Relaxed structures from a DFT study of these cases:
- the reaction Zn(OCH3)* + F* + CH3OH(g) → Zn(OCH3)2* + HF(g) at a top Zn atom (originally bonded to 4 F and 1 O) on fluorinated wurtzite ZnO(10-10), with 11.9 F per nm²
- the reaction Zn(OCH3)2* → Zn vacancy + Zn(OCH3)2(g) at a top Zn atom (originally bonded to 4 F and 1 O) on fluorinated wurtzite ZnO(10-10), with 11.9 F per nm²
- the reaction Zn* + 2 F* → Zn vacancy + ZnF2(g) at a top Zn atom (originally bonded to 4 F and 1 O) on fluorinated wurtzite ZnO(10-10), with 11.9 F per nm²
- the reaction Zn* + 2 F* + 2 CH3OH(g) → Zn vacancy + Zn(OCH3)2(g) + 2 HF(g) at a top Zn atom (originally bonded to 4 F and 1 O) on fluorinated wurtzite ZnO(10-10), with 11.9 F per nm²
- the reaction Zn(OCH3)* + F* + Si(CH3)3(OCH3)(g) → Zn(OCH3)2* + SiF(CH3)3(g) at a top Zn atom (originally bonded to 4 F and 1 O) on fluorinated wurtzite ZnO(10-10), with 11.9 F per nm²
- the reaction Zn* + 2 F* + 2 Si(CH3)3(OCH3)(g) → Zn vacancy + Zn(OCH3)2(g) + 2 SiF(CH3)3(g) at a top Zn atom (originally bonded to 4 F and 1 O) on fluorinated wurtzite ZnO(10-10), with 11.9 F per nm²
- a top Zn atom (originally bonded to 4 F and 1 O) carrying 1 OCH3 (the surface has 1 F fewer) on fluorinated wurtzite ZnO(10-10), with 11.9 F per nm²
- a top Zn atom (originally bonded to 4 F and 1 O) carrying 2 OCH3 (the surface has 2 F fewer) on fluorinated wurtzite ZnO(10-10), with 11.9 F per nm²

They can include metastable forms and reference structures, such as a clean host or a free molecule. Learned potentials proposed many of the starting structures, and made any amorphous part.

A slab (C2F30H6O50Zn64), relaxed in r2SCAN+rVV10 with the first 72 atoms held:
152
Lattice="12.232 0 0 -5.4269 10.9622 0 0 0 32.5" pbc="T T F"
F 7.604 2.604 6
F 3.189 5.344 6
F -1.225 8.085 6
F 6.592 10.825 6
F 5.708 0.108 6.566
F 1.293 2.848 6.566
F 9.11 5.589 6.566
F 4.696 8.329 6.566
Zn 0.763 1.065 7.164
Zn 8.58 3.806 7.164
Zn 4.166 6.546 7.164
Zn -0.249 9.287 7.164
Zn 6.806 1.475 7.353
Zn 2.391 4.216 7.353
Zn -2.023 6.957 7.353
Zn 5.794 9.697 7.353
O 2.419 0.333 7.753
O 10.237 3.073 7.753
O 5.822 5.814 7.753
O 1.407 8.554 7.753
F 8.484 0.379 7.923
F 4.069 3.119 7.923
F -0.345 5.86 7.923
F 7.472 8.6 7.923
O 11.643 0.29 8.563
Zn 10.093 1.431 8.645
O 7.228 3.031 8.563
Zn 5.678 4.171 8.645
O 2.813 5.771 8.563
Zn 1.264 6.912 8.645
O -1.601 8.512 8.563
Zn -3.151 9.652 8.645
Zn 3.641 1.34 8.679
Zn -0.774 4.081 8.679
Zn 7.043 6.822 8.679
Zn 2.629 9.562 8.679
F 5.519 0.695 8.988
F 1.105 3.436 8.988
F 8.922 6.176 8.988
F 4.507 8.917 8.988
Zn 12.2 0.006 10.413
Zn 7.785 2.747 10.413
Zn 3.371 5.487 10.413
Zn -1.044 8.228 10.413
O 9.46 1.704 10.505
O 5.045 4.444 10.505
O 0.63 7.185 10.505
O -3.784 9.925 10.505
O 3.331 1.725 10.573
O -1.083 4.466 10.573
O 6.734 7.206 10.573
O 2.319 9.947 10.573
Zn 6.114 0.017 10.766
Zn 1.699 2.757 10.766
Zn -2.716 5.498 10.766
Zn 5.102 8.238 10.766
Zn 9.171 0.023 11.44
Zn 10.832 2.724 11.447
Zn 4.756 2.763 11.44
Zn 0.342 5.504 11.44
Zn 6.417 5.465 11.447
Zn -4.073 8.244 11.44
Zn 2.002 8.205 11.447
Zn -2.412 10.946 11.447
O 0.27 1.677 11.48
O 6.446 1.766 11.519
O 8.087 4.417 11.48
O 2.031 4.507 11.519
O -2.384 7.247 11.519
O 3.673 7.158 11.48
O -0.742 9.898 11.48
O 5.433 9.988 11.519
O 2.484 0.299 13.342
O 8.657 0.392 13.305
O 10.284 3.029 13.327
O 4.255 3.127 13.311
O 5.89 5.786 13.345
O -0.172 5.882 13.29
O 1.464 8.523 13.332
O 7.65 8.597 13.314
Zn -0.224 9.551 13.345
Zn 0.805 1.335 13.355
Zn 6.979 1.414 13.376
Zn 8.607 4.081 13.356
Zn 2.59 4.157 13.369
Zn 4.197 6.804 13.36
Zn -1.862 6.884 13.382
Zn 5.976 9.626 13.381
Zn -0.488 4.104 13.97
Zn 2.903 9.601 14.04
Zn 3.906 1.385 14.073
Zn 7.334 6.847 14.083
O 5.545 0.34 14.214
O 1.153 3.094 14.21
O 4.535 8.561 14.216
O 11.686 0.334 14.336
O 7.241 3.086 14.325
O 8.967 5.808 14.261
O -1.586 8.562 14.324
Zn 10.005 1.361 14.407
Zn 5.567 4.131 14.431
O 2.847 5.805 14.366
Zn 1.174 6.849 14.388
Zn -3.262 9.6 14.419
F -1.041 4.725 15.752
F 6.705 7.547 15.846
F 2.317 10.232 15.83
F 3.304 2.055 15.853
Zn 1.429 2.862 16.132
Zn 4.808 8.197 16.117
Zn 0.446 10.896 16.096
Zn 0.094 0.127 16.207
O 9.44 1.664 16.245
Zn 7.894 2.803 16.163
Zn 9.347 5.392 16.172
O 0.617 7.147 16.225
Zn -0.941 8.273 16.162
O 4.994 4.416 16.275
Zn 3.374 5.516 16.27
O -3.808 9.901 16.273
F 6.304 1.713 16.86
F -2.549 7.219 16.879
F 5.29 9.974 16.883
O 0.198 1.803 17.032
O 8.032 4.447 17.048
O 3.602 7.207 17.086
O -0.748 9.899 17.072
O 1.874 4.479 17.208
Zn 4.653 2.795 17.422
Zn 0.142 5.622 17.427
Zn 7.998 8.315 17.445
Zn 9.073 0.136 17.481
Zn 10.771 2.578 17.59
Zn 6.37 5.182 17.607
Zn 1.941 7.976 17.626
Zn -2.416 10.616 17.641
O -1.203 4.435 18.202
F 3.601 1.407 18.269
F 6.93 6.935 18.267
F 2.54 9.74 18.265
C 2.177 4.122 18.602
F 9.88 1.31 18.799
H 1.794 3.125 18.816
F 5.5 3.897 18.799
H 3.256 4.156 18.778
F 0.847 6.88 18.803
F -3.387 9.405 18.811
H 1.723 4.856 19.269
H 9.424 4.608 19.505
C -1.723 4.729 19.513
H -1.478 5.758 19.786
H -1.292 4.055 20.257

A slab (C2F30H6O50Zn64), relaxed in r2SCAN+rVV10 with the first 72 atoms held:
152
Lattice="12.232 0 0 -5.4269 10.9622 0 0 0 32.5" pbc="T T F"
F 7.604 2.604 6
F 3.189 5.344 6
F -1.225 8.085 6
F 6.592 10.825 6
F 5.708 0.108 6.566
F 1.293 2.848 6.566
F 9.11 5.589 6.566
F 4.696 8.329 6.566
Zn 0.763 1.065 7.164
Zn 8.58 3.806 7.164
Zn 4.166 6.546 7.164
Zn -0.249 9.287 7.164
Zn 6.806 1.475 7.353
Zn 2.391 4.216 7.353
Zn -2.023 6.957 7.353
Zn 5.794 9.697 7.353
O 2.419 0.333 7.753
O 10.237 3.073 7.753
O 5.822 5.814 7.753
O 1.407 8.554 7.753
F 8.484 0.379 7.923
F 4.069 3.119 7.923
F -0.345 5.86 7.923
F 7.472 8.6 7.923
O 11.643 0.29 8.563
Zn 10.093 1.431 8.645
O 7.228 3.031 8.563
Zn 5.678 4.171 8.645
O 2.813 5.771 8.563
Zn 1.264 6.912 8.645
O -1.601 8.512 8.563
Zn -3.151 9.652 8.645
Zn 3.641 1.34 8.679
Zn -0.774 4.081 8.679
Zn 7.043 6.822 8.679
Zn 2.629 9.562 8.679
F 5.519 0.695 8.988
F 1.105 3.436 8.988
F 8.922 6.176 8.988
F 4.507 8.917 8.988
Zn 12.2 0.006 10.413
Zn 7.785 2.747 10.413
Zn 3.371 5.487 10.413
Zn -1.044 8.228 10.413
O 9.46 1.704 10.505
O 5.045 4.444 10.505
O 0.63 7.185 10.505
O -3.784 9.925 10.505
O 3.331 1.725 10.573
O -1.083 4.466 10.573
O 6.734 7.206 10.573
O 2.319 9.947 10.573
Zn 6.114 0.017 10.766
Zn 1.699 2.757 10.766
Zn -2.716 5.498 10.766
Zn 5.102 8.238 10.766
Zn 9.171 0.023 11.44
Zn 10.832 2.724 11.447
Zn 4.756 2.763 11.44
Zn 0.342 5.504 11.44
Zn 6.417 5.465 11.447
Zn -4.073 8.244 11.44
Zn 2.002 8.205 11.447
Zn -2.412 10.946 11.447
O 0.27 1.677 11.48
O 6.446 1.766 11.519
O 8.087 4.417 11.48
O 2.031 4.507 11.519
O -2.384 7.247 11.519
O 3.673 7.158 11.48
O -0.742 9.898 11.48
O 5.433 9.988 11.519
O 2.483 0.29 13.343
O 8.658 0.387 13.305
Zn 0.798 1.317 13.343
O 10.29 3.03 13.329
O 4.25 3.13 13.306
O 5.895 5.79 13.345
O -0.168 5.881 13.297
Zn 4.205 6.816 13.35
O 1.462 8.517 13.341
O 7.653 8.596 13.316
Zn -0.224 9.547 13.349
Zn 6.983 1.409 13.374
Zn 8.616 4.081 13.357
Zn 2.582 4.159 13.37
Zn -1.857 6.885 13.387
Zn 5.98 9.626 13.378
Zn -0.487 4.108 13.989
Zn 3.908 1.382 14.056
Zn 7.346 6.842 14.084
Zn 2.892 9.601 14.052
O 5.544 0.342 14.212
O 1.149 3.077 14.185
O 4.534 8.571 14.215
O 11.677 0.334 14.339
O 7.251 3.08 14.323
O 2.843 5.825 14.332
O 8.976 5.803 14.27
O -1.577 8.557 14.341
Zn 9.996 1.367 14.409
Zn 5.58 4.12 14.409
Zn 1.156 6.85 14.426
Zn -3.254 9.592 14.427
F 3.298 2.055 15.835
F -1.029 4.719 15.777
F 6.721 7.545 15.846
F 2.303 10.269 15.835
Zn 1.412 2.739 16.086
Zn 4.833 8.209 16.109
Zn 0.426 10.927 16.104
Zn 0.072 0.104 16.207
O 9.42 1.669 16.245
Zn 7.869 2.809 16.176
Zn 9.357 5.384 16.186
Zn 3.455 5.554 16.19
Zn -0.927 8.281 16.192
O 5.007 4.405 16.252
O 0.609 7.133 16.272
O -3.817 9.901 16.275
F 6.259 1.748 16.883
F 1.861 4.483 16.91
F -2.544 7.215 16.895
F 5.278 9.978 16.893
O 0.177 1.776 17.051
O 8.017 4.458 17.057
O 3.65 7.195 17.079
O -0.783 9.935 17.066
Zn 9.046 0.13 17.471
Zn 4.587 2.847 17.452
Zn 0.158 5.601 17.528
Zn 8.01 8.315 17.453
Zn 10.749 2.556 17.595
Zn 6.354 5.196 17.616
Zn -2.445 10.653 17.646
Zn 1.981 7.911 17.676
O -1.224 4.402 18.218
F 3.513 1.47 18.265
F 6.925 6.949 18.276
F 2.557 9.707 18.267
F 9.838 1.3 18.803
F 5.368 4.003 18.808
F -3.39 9.42 18.817
O 1 6.737 18.862
H 9.368 4.54 19.478
C -1.784 4.696 19.511
H -1.586 5.738 19.773
H 2.512 5.724 19.893
C 1.58 6.27 20.078
H -1.35 4.047 20.277
H 0.882 5.606 20.594
H 1.795 7.117 20.733

A slab (C2F30H6O50Zn64), relaxed in r2SCAN+rVV10 with the first 72 atoms held:
152
Lattice="12.232 0 0 -5.4269 10.9622 0 0 0 32.5" pbc="T T F"
F 7.604 2.604 6
F 3.189 5.344 6
F -1.225 8.085 6
F 6.592 10.825 6
F 5.708 0.108 6.566
F 1.293 2.848 6.566
F 9.11 5.589 6.566
F 4.696 8.329 6.566
Zn 0.763 1.065 7.164
Zn 8.58 3.806 7.164
Zn 4.166 6.546 7.164
Zn -0.249 9.287 7.164
Zn 6.806 1.475 7.353
Zn 2.391 4.216 7.353
Zn -2.023 6.957 7.353
Zn 5.794 9.697 7.353
O 2.419 0.333 7.753
O 10.237 3.073 7.753
O 5.822 5.814 7.753
O 1.407 8.554 7.753
F 8.484 0.379 7.923
F 4.069 3.119 7.923
F -0.345 5.86 7.923
F 7.472 8.6 7.923
O 11.643 0.29 8.563
Zn 10.093 1.431 8.645
O 7.228 3.031 8.563
Zn 5.678 4.171 8.645
O 2.813 5.771 8.563
Zn 1.264 6.912 8.645
O -1.601 8.512 8.563
Zn -3.151 9.652 8.645
Zn 3.641 1.34 8.679
Zn -0.774 4.081 8.679
Zn 7.043 6.822 8.679
Zn 2.629 9.562 8.679
F 5.519 0.695 8.988
F 1.105 3.436 8.988
F 8.922 6.176 8.988
F 4.507 8.917 8.988
Zn 12.2 0.006 10.413
Zn 7.785 2.747 10.413
Zn 3.371 5.487 10.413
Zn -1.044 8.228 10.413
O 9.46 1.704 10.505
O 5.045 4.444 10.505
O 0.63 7.185 10.505
O -3.784 9.925 10.505
O 3.331 1.725 10.573
O -1.083 4.466 10.573
O 6.734 7.206 10.573
O 2.319 9.947 10.573
Zn 6.114 0.017 10.766
Zn 1.699 2.757 10.766
Zn -2.716 5.498 10.766
Zn 5.102 8.238 10.766
Zn 9.171 0.023 11.44
Zn 10.832 2.724 11.447
Zn 4.756 2.763 11.44
Zn 0.342 5.504 11.44
Zn 6.417 5.465 11.447
Zn -4.073 8.244 11.44
Zn 2.002 8.205 11.447
Zn -2.412 10.946 11.447
O 0.27 1.677 11.48
O 6.446 1.766 11.519
O 8.087 4.417 11.48
O 2.031 4.507 11.519
O -2.384 7.247 11.519
O 3.673 7.158 11.48
O -0.742 9.898 11.48
O 5.433 9.988 11.519
O 2.484 0.29 13.343
O 8.656 0.388 13.305
Zn 0.8 1.317 13.343
O 10.287 3.03 13.328
O 4.252 3.129 13.308
O 5.896 5.791 13.347
O -0.169 5.882 13.294
Zn 4.207 6.817 13.35
O 1.462 8.518 13.34
O 7.654 8.595 13.317
Zn -0.225 9.547 13.349
Zn 6.981 1.41 13.374
Zn 8.614 4.083 13.358
Zn 2.584 4.16 13.37
Zn -1.858 6.885 13.388
Zn 5.981 9.626 13.377
Zn -0.485 4.107 13.981
Zn 3.907 1.383 14.058
Zn 7.347 6.841 14.088
Zn 2.891 9.602 14.051
O 5.543 0.342 14.212
O 1.15 3.077 14.183
O 4.534 8.572 14.213
O 11.678 0.334 14.339
O 7.246 3.082 14.321
O 2.847 5.824 14.333
O 8.977 5.803 14.275
O -1.576 8.557 14.344
Zn 9.996 1.366 14.406
Zn 5.575 4.124 14.416
Zn 1.16 6.848 14.419
Zn -3.254 9.592 14.428
F 3.295 2.056 15.838
F -1.023 4.717 15.769
F 6.716 7.55 15.848
F 2.303 10.261 15.838
Zn 1.409 2.747 16.085
Zn 4.827 8.215 16.108
Zn 0.427 10.924 16.103
Zn 0.074 0.106 16.207
O 9.42 1.668 16.242
Zn 7.869 2.807 16.171
Zn 9.367 5.379 16.193
Zn 3.443 5.562 16.2
Zn -0.921 8.279 16.193
O 4.996 4.411 16.259
O 0.614 7.131 16.262
O -3.815 9.903 16.276
F 6.258 1.746 16.877
F 1.84 4.495 16.91
F -2.539 7.213 16.897
F 5.278 9.981 16.896
O 8.014 4.456 17.047
O 0.179 1.778 17.052
O 3.637 7.209 17.078
O -0.778 9.931 17.071
Zn 8.013 8.315 17.449
Zn 9.045 0.135 17.474
Zn 4.59 2.844 17.453
Zn 0.135 5.614 17.524
Zn 10.749 2.556 17.588
Zn 6.356 5.195 17.615
Zn -2.44 10.653 17.647
Zn 1.97 7.927 17.677
O -1.259 4.413 18.198
F 3.511 1.472 18.269
F 6.937 6.945 18.275
F 2.557 9.719 18.277
F 9.833 1.311 18.803
F 5.404 3.977 18.808
O 0.94 6.784 18.842
F -3.381 9.414 18.818
H 9.37 4.359 19.511
C -1.827 4.706 19.488
H -1.816 5.785 19.661
C 1.142 6.572 20.234
H -1.262 4.212 20.283
H 1.159 5.503 20.463
H 2.096 7.001 20.551
H 0.341 7.043 20.81

A slab (C2F30H6O50Zn64), relaxed in r2SCAN+rVV10 with the first 72 atoms held:
152
Lattice="12.232 0 0 -5.4269 10.9622 0 0 0 32.5" pbc="T T F"
F 7.604 2.604 6
F 3.189 5.344 6
F -1.225 8.085 6
F 6.592 10.825 6
F 5.708 0.108 6.566
F 1.293 2.848 6.566
F 9.11 5.589 6.566
F 4.696 8.329 6.566
Zn 0.763 1.065 7.164
Zn 8.58 3.806 7.164
Zn 4.166 6.546 7.164
Zn -0.249 9.287 7.164
Zn 6.806 1.475 7.353
Zn 2.391 4.216 7.353
Zn -2.023 6.957 7.353
Zn 5.794 9.697 7.353
O 2.419 0.333 7.753
O 10.237 3.073 7.753
O 5.822 5.814 7.753
O 1.407 8.554 7.753
F 8.484 0.379 7.923
F 4.069 3.119 7.923
F -0.345 5.86 7.923
F 7.472 8.6 7.923
O 11.643 0.29 8.563
Zn 10.093 1.431 8.645
O 7.228 3.031 8.563
Zn 5.678 4.171 8.645
O 2.813 5.771 8.563
Zn 1.264 6.912 8.645
O -1.601 8.512 8.563
Zn -3.151 9.652 8.645
Zn 3.641 1.34 8.679
Zn -0.774 4.081 8.679
Zn 7.043 6.822 8.679
Zn 2.629 9.562 8.679
F 5.519 0.695 8.988
F 1.105 3.436 8.988
F 8.922 6.176 8.988
F 4.507 8.917 8.988
Zn 12.2 0.006 10.413
Zn 7.785 2.747 10.413
Zn 3.371 5.487 10.413
Zn -1.044 8.228 10.413
O 9.46 1.704 10.505
O 5.045 4.444 10.505
O 0.63 7.185 10.505
O -3.784 9.925 10.505
O 3.331 1.725 10.573
O -1.083 4.466 10.573
O 6.734 7.206 10.573
O 2.319 9.947 10.573
Zn 6.114 0.017 10.766
Zn 1.699 2.757 10.766
Zn -2.716 5.498 10.766
Zn 5.102 8.238 10.766
Zn 9.171 0.023 11.44
Zn 10.832 2.724 11.447
Zn 4.756 2.763 11.44
Zn 0.342 5.504 11.44
Zn 6.417 5.465 11.447
Zn -4.073 8.244 11.44
Zn 2.002 8.205 11.447
Zn -2.412 10.946 11.447
O 0.27 1.677 11.48
O 6.446 1.766 11.519
O 8.087 4.417 11.48
O 2.031 4.507 11.519
O -2.384 7.247 11.519
O 3.673 7.158 11.48
O -0.742 9.898 11.48
O 5.433 9.988 11.519
O 2.484 0.291 13.344
O 8.656 0.387 13.305
Zn 0.8 1.317 13.343
O 10.286 3.03 13.327
O 4.252 3.129 13.308
O 5.897 5.791 13.347
O -0.17 5.882 13.293
Zn 4.208 6.817 13.35
O 1.462 8.518 13.339
O 7.655 8.595 13.318
Zn -0.225 9.546 13.349
Zn 6.98 1.41 13.374
Zn 8.613 4.083 13.359
Zn 2.584 4.159 13.369
Zn -1.858 6.886 13.388
Zn 5.982 9.626 13.378
Zn -0.486 4.107 13.979
Zn 3.907 1.384 14.06
Zn 7.347 6.841 14.09
Zn 2.891 9.601 14.051
O 5.543 0.341 14.212
O 1.149 3.078 14.183
O 4.534 8.573 14.214
O 11.678 0.334 14.339
O 7.244 3.083 14.32
O 2.847 5.823 14.332
O 8.978 5.803 14.275
O -1.576 8.558 14.345
Zn 9.997 1.365 14.405
Zn 5.574 4.125 14.417
Zn 1.16 6.847 14.417
Zn -3.253 9.592 14.428
F 3.293 2.061 15.838
F -1.022 4.711 15.767
F 6.714 7.551 15.849
F 2.303 10.258 15.839
Zn 1.406 2.755 16.087
Zn 4.825 8.216 16.109
Zn 0.428 10.923 16.102
Zn 0.074 0.109 16.208
O 9.419 1.667 16.241
Zn 7.868 2.806 16.169
Zn 9.37 5.377 16.193
Zn 3.439 5.565 16.2
Zn -0.919 8.278 16.193
O 4.993 4.414 16.261
O 0.614 7.128 16.258
O -3.816 9.904 16.276
F 6.258 1.745 16.873
F 1.833 4.503 16.916
F -2.539 7.214 16.896
F 5.279 9.983 16.897
O 8.014 4.456 17.044
O 0.177 1.783 17.052
O 3.629 7.213 17.076
O -0.778 9.931 17.071
Zn 8.013 8.314 17.448
Zn 9.047 0.137 17.475
Zn 4.591 2.843 17.451
Zn 0.129 5.623 17.531
Zn 10.747 2.561 17.585
Zn 6.358 5.193 17.615
Zn -2.442 10.652 17.643
Zn 1.966 7.935 17.675
O -1.269 4.421 18.193
F 3.511 1.47 18.267
F 6.937 6.943 18.276
F 2.556 9.726 18.28
F 9.834 1.317 18.802
F 5.417 3.965 18.805
O 0.914 6.817 18.842
F -3.38 9.412 18.816
H 9.357 4.35 19.501
C -1.845 4.711 19.481
H -1.85 5.79 19.649
H -1.276 4.227 20.279
C 1.03 6.696 20.254
H 1.134 5.646 20.544
H 1.909 7.237 20.611
H 0.147 7.112 20.747
